Relaxed point defects in Ta3C (R-3m)

Each is one defect in a periodic cell, named by the atoms that it adds and removes. Nearby atoms may have rearranged, and its site needn't be the most stable one. Unless it was free, the lattice is the bulk crystal's, which may come from another functional.

Al in place of one C atom (AlC15Ta48), relaxed in r2SCAN:
64
Lattice="6.1413 -3.5457 -7.376 0 7.0913 -7.376 6.1413 3.5457 7.376" pbc="T T T"
Ta 6.141 1.769 -12.365
Ta 4.603 4.434 -12.365
Ta 7.68 4.434 -12.365
Ta 6.141 3.546 -9.838
Ta 4.589 -0.858 -7.376
Ta 3.071 1.773 -7.376
Ta 6.141 1.773 -7.421
Ta 1.552 4.403 -7.376
Ta 4.606 4.432 -7.421
Ta 7.677 4.432 -7.421
Ta 4.465 2.578 -5.108
Ta 7.817 2.578 -5.108
Ta 6.141 5.481 -5.108
Ta 6.141 0.013 -4.955
Ta 3.082 5.312 -4.955
Ta 9.201 5.312 -4.955
Ta 3.045 -0.019 -4.943
Ta 9.238 -0.019 -4.943
Ta 1.506 2.646 -4.943
Ta 10.777 2.646 -4.943
Ta 4.602 8.01 -4.943
Ta 7.68 8.01 -4.943
C 3.071 -1.773 -3.688
C 6.141 -1.776 -3.718
C 1.533 0.885 -3.658
C 4.6 0.876 -3.688
C 7.683 0.876 -3.688
C 10.75 0.885 -3.658
C 0 3.546 -3.688
C 3.058 3.546 -3.688
Al 6.141 3.546 -3.688
C 9.225 3.546 -3.688
C 1.533 6.207 -3.718
C 4.6 6.216 -3.688
C 7.683 6.216 -3.688
C 10.75 6.207 -3.718
C 6.141 8.867 -3.658
Ta 4.602 -0.918 -2.433
Ta 7.68 -0.918 -2.433
Ta 3.082 1.779 -2.421
Ta 9.201 1.779 -2.421
Ta 1.506 4.445 -2.433
Ta 10.777 4.445 -2.433
Ta 3.045 7.11 -2.433
Ta 6.141 7.078 -2.421
Ta 9.238 7.11 -2.433
Ta 6.141 1.61 -2.268
Ta 4.465 4.513 -2.268
Ta 7.817 4.513 -2.268
Ta 0 0 0
Ta 3.104 0 0
Ta 6.141 0 0
Ta 9.179 0 0
Ta 1.552 2.688 0
Ta 4.606 2.659 0.045
Ta 7.677 2.659 0.045
Ta 3.071 5.319 0
Ta 6.141 5.319 0.045
Ta 4.589 7.949 0
Ta 6.141 3.546 2.462
C 3.071 1.773 3.688
Ta 4.603 2.657 4.989
Ta 7.68 2.657 4.989
Ta 6.141 5.322 4.989
